Relaxed surfaces of LaGaO3 (R-3c)

Miller indices refer to the conventional cell with roughly a = 5.6 Å, c = 13.5 Å. A slab's termination, or an adsorbate's site, needn't be the most stable one. Unless it was free, the lattice is the bulk crystal's, which may come from another functional.

A (10-10) slab (14 Ga, 14 La and 42 O atoms), relaxed in r2SCAN:
70
Lattice="5.5308 0 0 0 13.3506 0 0 0 26.2313" pbc="T T F"
O 3.521 3.167 7.632
O 2.01 9.842 7.632
La 2.711 1.172 8.343
La 2.82 7.847 8.343
O 0.434 1.362 8.523
Ga 2.732 4.489 8.534
O 5.097 8.038 8.523
Ga 2.799 11.164 8.534
O 1.41 5.737 8.585
O 4.12 12.412 8.585
O 4.108 5.445 9.382
O 1.423 12.12 9.382
Ga 5.494 0.007 9.805
Ga 0.037 6.682 9.805
La 5.395 3.286 9.851
La 0.136 9.961 9.851
O 2.246 3.398 10.027
O 3.284 10.073 10.027
O 3.974 1.206 10.394
O 1.557 7.881 10.394
O 1.279 0.978 11.067
O 4.252 7.653 11.067
O 0.423 5.55 11.432
O 5.108 12.226 11.432
Ga 2.705 2.22 11.546
La 2.797 5.605 11.547
Ga 2.825 8.895 11.546
La 2.734 12.28 11.547
O 4.22 3.41 12.03
O 1.311 10.085 12.03
O 1.436 3.228 12.665
O 4.095 9.904 12.665
La 0.007 1.113 13.116
O 3.144 1.113 13.116
Ga 0 4.45 13.116
O 2.387 7.788 13.116
La 5.524 7.788 13.116
Ga 0 11.125 13.116
O 4.095 5.672 13.567
O 1.436 12.347 13.567
O 1.311 5.49 14.201
O 4.22 12.166 14.201
Ga 2.705 0.005 14.686
La 2.734 3.295 14.684
Ga 2.825 6.681 14.686
La 2.797 9.971 14.684
O 5.108 3.35 14.799
O 0.423 10.025 14.799
O 1.279 1.247 15.164
O 4.252 7.923 15.164
O 3.974 1.019 15.837
O 1.557 7.695 15.837
O 3.284 5.503 16.205
O 2.246 12.178 16.205
Ga 5.494 2.218 16.427
La 0.136 5.615 16.381
Ga 0.037 8.893 16.427
La 5.395 12.29 16.381
O 1.423 3.455 16.85
O 4.108 10.131 16.85
O 4.12 3.164 17.647
O 1.41 9.839 17.647
O 0.434 0.863 17.709
Ga 2.799 4.411 17.697
O 5.097 7.538 17.709
Ga 2.732 11.086 17.697
La 2.711 1.053 17.888
La 2.82 7.728 17.888
O 2.01 5.734 18.599
O 3.521 12.409 18.599

A (11-26) slab (12 Ga, 12 La and 36 O atoms), relaxed in r2SCAN with the first 22 atoms held:
60
Lattice="7.784 0 0 3.8542 8.7365 0 0 0 26.0416" pbc="T T F"
La 2.022 0.909 11.287
La 5.914 0.909 11.287
O 8.081 5.386 11.499
O 2.022 3.215 12.048
O 7.601 8.116 12.048
Ga 3.968 3.535 12.154
Ga 7.86 3.535 12.154
O 5.914 3.856 12.26
O 4.189 7.691 12.26
O 7.639 1.685 12.809
La 5.914 6.162 13.021
La 9.806 6.162 13.021
O 4.227 1.901 13.233
O 3.747 4.632 13.782
O 9.806 8.467 13.782
Ga 0.114 0.051 13.888
Ga 4.006 0.051 13.888
O 2.06 0.372 13.993
O 8.119 4.207 13.993
O 7.639 6.937 14.543
La 2.06 2.677 14.754
La 5.952 2.677 14.754
O 6.869 1.13 7.447
La 9.884 7.833 7.947
O 4.27 3.538 8.134
Ga 7.971 1.67 8.727
O 8.173 5.954 8.749
O 3.607 6.301 8.674
Ga 3.838 1.926 8.776
O 1.97 2.089 8.867
O 4.304 0.187 9.101
La 5.806 4.648 9.405
La 2.064 4.523 9.543
O 0.094 0.213 9.905
O 7.432 2.953 10.03
O 5.94 6.862 10.362
Ga 7.857 6.994 10.364
Ga 3.984 7.066 10.403
O 4.15 2.375 10.611
O 9.765 7.302 10.61
O 3.803 5.171 11.082
O 4.132 7.152 14.96
O 7.716 1.212 15.431
O 5.955 5.021 15.432
Ga 3.952 5.257 15.638
Ga 7.862 5.329 15.677
O 9.779 5.461 15.68
O 4.434 0.634 16.012
O 3.987 3.374 16.137
La 5.871 7.8 16.498
La 9.913 7.675 16.636
O 7.561 3.399 16.941
O 2.111 1.498 17.174
Ga 8.027 1.66 17.265
Ga 3.894 1.916 17.315
O 7.546 6.369 17.292
O 4.328 6.022 17.368
O 7.595 0.048 17.907
La 5.835 4.49 18.094
O 4.996 2.457 18.594

A (01-15) slab (20 Ga, 20 La and 60 O atoms), relaxed in r2SCAN with the first 32 atoms held:
100
Lattice="9.5489 0 0 -3.2035 10.5876 0 0 0 27.3011" pbc="T T F"
Ga 4.682 4.306 11.901
Ga 3.08 9.6 11.901
O 7.363 0.607 12.342
O 5.761 5.9 12.342
O 2.392 0.371 12.484
La 1.494 3.341 12.484
O 0.791 5.665 12.484
La -0.108 8.635 12.484
O 6.073 3.106 12.627
O 4.471 8.399 12.627
Ga 7.855 2.377 13.067
Ga 6.253 7.67 13.067
O 0.088 1.648 13.508
O -1.514 6.941 13.508
La 4.666 1.412 13.651
O 3.768 4.382 13.651
La 3.065 6.706 13.651
O 2.166 9.676 13.651
O -1.202 4.146 13.793
O -2.804 9.44 13.793
Ga 1.478 0.447 14.234
Ga -0.123 5.741 14.234
O 2.557 2.042 14.674
O 0.955 7.336 14.674
O 7.136 1.806 14.817
La 6.237 4.776 14.817
O 5.534 7.1 14.817
La 4.636 10.07 14.817
O 1.267 4.541 14.959
O -0.334 9.835 14.959
Ga 3.049 3.812 15.4
Ga 1.448 9.106 15.4
O 4.817 4.853 7.599
O 3.209 10.06 7.696
O 1.136 2.886 7.893
La 1.627 0.732 8.061
Ga 6.343 4.911 8.492
Ga 4.788 10.121 8.517
O 6.48 9.371 8.583
La 3.092 4.036 8.844
O 3.731 1.621 8.915
O 7.783 3.87 8.881
La 1.74 8.99 9.04
O 8.522 1.23 9.11
O 2.486 6.776 9.094
O 6.793 6.569 9.228
Ga -0.117 3.04 9.304
O -0.579 9.618 9.481
Ga -1.78 8.149 9.599
La 6.387 2.005 10.142
O 5.505 4.223 10.151
O 0.897 4.427 10.164
O 4.066 9.451 10.182
O 1.37 1.573 10.317
La 4.653 7.118 10.288
O -0.282 7.097 10.363
Ga 3.198 1.063 10.69
Ga 1.465 6.222 10.65
O 4.89 0.157 11.041
O 3.249 5.449 11.238
O 8.524 2.873 11.285
La -1.565 5.251 11.279
O 6.968 8.352 11.312
La 9.476 0.071 11.382
O 2.032 8.007 11.486
O 3.641 2.673 11.574
O 4.792 3.012 15.782
O 3.242 8.367 15.779
La -0.192 2.933 15.915
O 0.549 0.635 15.991
O -0.994 5.771 16.005
La -1.83 8.051 16.022
O 3.54 5.52 16.148
O 5.232 0.262 16.186
Ga 6.156 1.927 16.598
Ga 4.621 7.193 16.654
O 7.301 3.427 16.96
O 5.633 8.905 16.971
La 3.106 0.951 17.072
O 2.268 3.147 17.121
O 6.098 6.024 17.135
La 1.359 6.172 17.122
O 0.819 8.535 17.127
Ga 9.506 0.02 17.681
O 7.683 0.642 17.687
Ga 7.736 5.416 17.963
O -1.53 9.853 18.06
O -0.08 4.373 18.202
O 3.471 7.126 18.219
La 2.91 9.354 18.267
O 5.331 2.068 18.358
La 4.532 4.46 18.411
O -0.936 7.033 18.403
O 0.354 1.707 18.747
Ga 1.335 3.295 18.8
Ga -0.273 8.675 18.779
La 7.589 2.552 19.22
O 6.773 4.593 19.386
O 2.643 4.142 19.643
O 1.077 9.485 19.608
